Relaxed crystal structures

Ag10Si3S11 (P-1), relaxed in HSE06:
{"group": "P-1", "cell": {"a": 6.505, "b": 12.562, "c": 13.751, "alpha": 68.4, "beta": 79.3, "gamma": 77.84}, "sites": [["Ag", "2i", 0.0055, 0.2759, 0.3086], ["Ag", "2i", 0.0607, 0.6898, 0.4748], ["Ag", "2i", 0.1231, 0.9696, 0.6531], ["Ag", "2i", 0.2028, 0.5933, 0.0379], ["Ag", "2i", 0.2573, 0.3909, 0.8319], ["Ag", "2i", 0.2695, 0.8285, 0.1234], ["Ag", "2i", 0.3033, 0.361, 0.6271], ["Ag", "2i", 0.3239, 0.0211, 0.901], ["Ag", "2i", 0.3777, 0.9782, 0.3153], ["Ag", "2i", 0.3506, 0.7261, 0.816], ["Si", "2i", 0.1955, 0.1744, 0.068], ["Si", "2i", 0.2926, 0.5152, 0.3032], ["Si", "2i", 0.482, 0.213, 0.4561], ["S", "2i", 0.0234, 0.5209, 0.6657], ["S", "2i", 0.0206, 0.3221, 0.106], ["S", "2i", 0.1236, 0.0131, 0.1827], ["S", "2i", 0.1187, 0.1992, 0.9153], ["S", "2i", 0.197, 0.8606, 0.5237], ["S", "2i", 0.2874, 0.1612, 0.6035], ["S", "2i", 0.313, 0.6779, 0.3107], ["S", "2i", 0.3908, 0.1794, 0.3334], ["S", "2i", 0.4629, 0.5004, 0.1596], ["S", "2i", 0.4734, 0.8195, 0.9452], ["S", "2i", 0.4765, 0.3969, 0.4263]]}

CsSmSiS4 (P212121), relaxed in HSE06:
{"group": "P2_12_12_1", "cell": {"a": 6.494, "b": 6.765, "c": 17.963}, "sites": [["Cs", "4a", -0.0194, 0.0059, 0.0327], ["Sm", "4a", 0.2088, 0.522, 0.7278], ["Si", "4a", 0.2102, 0.015, 0.3318], ["S", "4a", 0.0469, 0.5109, 0.0973], ["S", "4a", 0.0719, 0.7572, 0.8533], ["S", "4a", 0.1094, 0.2465, 0.8435], ["S", "4a", 0.1117, 0.0697, 0.2212]]}

Nd3Si2S8Br (C2/c), relaxed in HSE06:
{"group": "C2/c", "cell": {"a": 15.73, "b": 7.719, "c": 10.946, "beta": 96.7}, "sites": [["Nd", "4e", 0, 0.1061, 0.25], ["Nd", "8f", 0.1963, 0.3772, 0.6855], ["Si", "8f", 0.1606, 0.0347, 0.0319], ["S", "8f", 0.0668, 0.1539, 0.554], ["S", "8f", 0.1467, 0.2483, 0.1474], ["S", "8f", 0.1488, 0.093, 0.8422], ["S", "8f", 0.2161, 0.4281, 0.4154], ["Br", "4e", 0, 0.5011, 0.25]]}

KYSiS4 (P21), relaxed in HSE06:
{"group": "P2_1", "cell": {"a": 6.421, "b": 6.616, "c": 8.674, "beta": 107.05}, "sites": [["K", "2a", 0.2294, 0, 0.4338], ["Y", "2a", 0.2703, 0.0233, 0.9504], ["Si", "2a", 0.2757, 0.4854, 0.1721], ["S", "2a", 0.0785, 0.428, 0.9336], ["S", "2a", 0.0777, 0.4867, 0.326], ["S", "2a", 0.4718, 0.7496, 0.1973], ["S", "2a", 0.484, 0.7549, 0.7812]]}

CsTmSiS4 (P212121), relaxed in HSE06:
{"group": "P2_12_12_1", "cell": {"a": 6.344, "b": 6.672, "c": 17.829}, "sites": [["Cs", "4a", -0.0128, 0.0067, 0.0318], ["Tm", "4a", 0.2093, 0.5224, 0.7284], ["Si", "4a", 0.2091, 0.0175, 0.3294], ["S", "4a", 0.0546, 0.5119, 0.0995], ["S", "4a", 0.066, 0.7532, 0.8499], ["S", "4a", 0.1027, 0.2458, 0.8398], ["S", "4a", 0.1003, 0.0801, 0.2198]]}

KLaSiS4 (P21), relaxed in HSE06:
{"group": "P2_1", "cell": {"a": 6.641, "b": 6.704, "c": 8.782, "beta": 106.7}, "sites": [["K", "2a", 0.2261, 0, 0.433], ["La", "2a", 0.2687, 0.0195, 0.9481], ["Si", "2a", 0.281, 0.4898, 0.1817], ["S", "2a", 0.0872, 0.489, 0.3329], ["S", "2a", 0.1017, 0.4517, 0.9399], ["S", "2a", 0.4703, 0.7507, 0.2124], ["S", "2a", 0.4929, 0.7567, 0.7715]]}

Mg2SiS4 (Pnma), relaxed in HSE06:
{"group": "Pnma", "cell": {"a": 12.73, "b": 7.44, "c": 5.916}, "sites": [["Mg", "4a", 0, 0, 0], ["Mg", "4c", 0.2311, 0.25, 0.493], ["Si", "4c", 0.4103, 0.25, 0.9064], ["S", "4c", 0.0644, 0.25, 0.7385], ["S", "4c", 0.4074, 0.25, 0.2621], ["S", "8d", 0.166, 0.5249, 0.2534]]}

Ag2ZnSiS4 (Pc), relaxed in HSE06:
{"group": "Pc", "cell": {"a": 6.441, "b": 6.606, "c": 10.21, "beta": 128.75}, "sites": [["Ag", "2a", 0, 0.1508, 0], ["Ag", "2a", 0.239, 0.3224, 0.7505], ["Zn", "2a", 0.7427, 0.3143, 0.2435], ["Si", "2a", 0.4985, 0.1844, 0.4968], ["S", "2a", 0.155, 0.2003, 0.484], ["S", "2a", 0.4091, 0.314, 0.2755], ["S", "2a", 0.6126, 0.1235, 0.0095], ["S", "2a", 0.816, 0.3402, 0.7189]]}

Cu2ZnSnS4 (Pmn21), relaxed in HSE06:
{"group": "Pmn2_1", "cell": {"a": 7.657, "b": 6.671, "c": 6.334}, "sites": [["Cu", "4b", 0.2504, 0.1703, 0], ["Zn", "2a", 0, 0.3361, 0.4943], ["Sn", "2a", 0, 0.6652, 0.9947], ["S", "2a", 0, 0.325, 0.8667], ["S", "2a", 0, 0.6699, 0.3769], ["S", "4b", 0.2546, 0.8418, 0.8665]]}
